Relaxed surfaces of AuSeRb (Cmcm)

Miller indices refer to the conventional cell with roughly a = 6.7 Å, b = 8.3 Å, c = 6.8 Å. A slab's termination, or an adsorbate's site, needn't be the most stable one. Unless it was free, the lattice is the bulk crystal's, which may come from another functional.

A (110) slab (6 Au, 6 Rb and 6 Se atoms), relaxed in r2SCAN+rVV10:
18
Lattice="5.3579 0 0 0 6.6884 0 0 0 30.2254" pbc="T T F"
Rb 2.547 1.672 8.171
Se 1.083 5.016 8.444
Au 5.303 3.359 9.807
Au 5.303 6.674 9.807
Se 4.158 1.672 11.153
Rb 2.771 5.016 11.558
Rb 1.397 1.672 13.36
Se 0.038 5.016 13.798
Au 4.211 0 15.113
Au 4.211 3.344 15.113
Se 3.026 1.672 16.427
Rb 1.667 5.016 16.866
Rb 0.293 1.672 18.667
Se 4.264 5.016 19.073
Au 3.118 0.015 20.419
Au 3.118 3.329 20.419
Se 1.981 1.672 21.782
Rb 0.516 5.016 22.055

A (100) slab (10 Au, 10 Rb and 10 Se atoms), relaxed in r2SCAN+rVV10:
30
Lattice="6.6884 0 0 0 8.349 0 0 0 29.3346" pbc="T T F"
Au 0 0 7.945
Au 3.344 0 7.945
Se 1.672 1.777 7.907
Se 5.016 6.572 7.907
Rb 5.016 3.012 8.007
Rb 1.672 5.337 8.007
Rb 1.672 1.095 11.279
Se 5.016 2.406 11.324
Au 0 4.175 11.316
Au 3.344 4.175 11.316
Se 1.672 5.943 11.324
Rb 5.016 7.254 11.279
Au 0 0 14.667
Au 3.344 0 14.667
Se 1.672 1.769 14.667
Rb 5.016 3.079 14.667
Rb 1.672 5.27 14.667
Se 5.016 6.58 14.667
Se 5.016 2.406 18.011
Au 0 4.175 18.018
Au 3.344 4.175 18.018
Se 1.672 5.943 18.011
Rb 1.672 1.095 18.056
Rb 5.016 7.254 18.056
Rb 5.016 3.012 21.327
Rb 1.672 5.337 21.327
Au 0 0 21.39
Au 3.344 0 21.39
Se 1.672 1.777 21.427
Se 5.016 6.572 21.427

A (010) slab (8 Au, 8 Rb and 8 Se atoms), relaxed in r2SCAN+rVV10:
24
Lattice="6.7173 0 0 0 6.6884 0 0 0 31.9623" pbc="T T F"
Se 0 5.016 7.922
Rb 3.359 5.016 8.583
Au 0 0.008 9.668
Au 0 3.336 9.668
Rb 3.359 1.672 10.938
Se 0 1.672 11.459
Se 3.359 5.016 12.148
Rb 0 5.016 12.734
Au 3.359 3.355 13.933
Au 3.359 6.678 13.933
Rb 0 1.672 14.947
Se 3.359 1.672 15.692
Se 0 5.016 16.271
Rb 3.359 5.016 17.015
Au 0 0.01 18.029
Au 0 3.334 18.029
Rb 3.359 1.672 19.228
Se 0 1.672 19.814
Se 3.359 5.016 20.503
Rb 0 5.016 21.024
Au 3.359 3.352 22.295
Au 3.359 6.68 22.295
Rb 0 1.672 23.379
Se 3.359 1.672 24.04

A (011) slab (20 Au, 20 Rb and 20 Se atoms), relaxed in r2SCAN+rVV10 with the first 24 atoms held:
60
Lattice="10.6977 0 0 0 13.4346 0 0 0 28.9499" pbc="T T F"
Rb 0.189 3.359 12.551
Rb 0.189 10.076 12.551
Se 10.362 0 12.971
Se 10.362 6.717 12.971
Au 2.091 0 13.17
Au 7.44 3.359 13.17
Au 2.091 6.717 13.17
Au 7.44 10.076 13.17
Se 4.517 0 13.369
Se 4.517 6.717 13.369
Rb 3.993 3.359 13.789
Rb 3.993 10.076 13.789
Rb 7.629 0 15.161
Rb 7.629 6.717 15.161
Se 7.104 3.359 15.581
Se 7.104 10.076 15.581
Au 4.182 0 15.78
Au 9.531 3.359 15.78
Au 4.182 6.717 15.78
Au 9.531 10.076 15.78
Se 1.259 3.359 15.979
Se 1.259 10.076 15.979
Rb 0.735 0 16.399
Rb 0.735 6.717 16.399
Rb 9.572 2.683 8.078
Rb 0.556 9.275 8.103
Se 0.238 5.916 8.181
Se 10.377 12.792 8.162
Au 1.645 4.221 9.222
Au 8.884 11.295 9.392
Rb 3.072 12.979 9.593
Rb 3.604 6.619 10.055
Se 2.834 9.822 10.426
Au 5.304 3.104 10.497
Au 5.228 9.892 10.477
Se 2.925 2.692 10.566
Au 10.64 6.421 10.554
Au 10.513 13.34 10.556
Se 7.713 3.267 10.746
Se 7.639 9.715 10.744
Rb 7.333 6.493 11.333
Rb 7.144 13.39 11.346
Rb 4.488 3.305 17.609
Rb 4.281 9.859 17.621
Se 3.906 6.627 18.199
Se 3.98 13.077 18.211
Au 1.114 3.269 18.394
Se 8.694 6.07 18.39
Au 0.981 9.782 18.396
Au 6.315 6.48 18.454
Au 6.393 13.242 18.475
Se 8.787 13.163 18.52
Rb 8.009 9.971 18.909
Rb 8.548 2.902 19.302
Au 2.734 1.221 19.565
Au 9.982 7.592 19.735
Se 1.238 2.72 20.787
Se 0.699 9.283 20.773
Rb 2.048 6.041 20.872
Rb 0.36 12.645 20.857
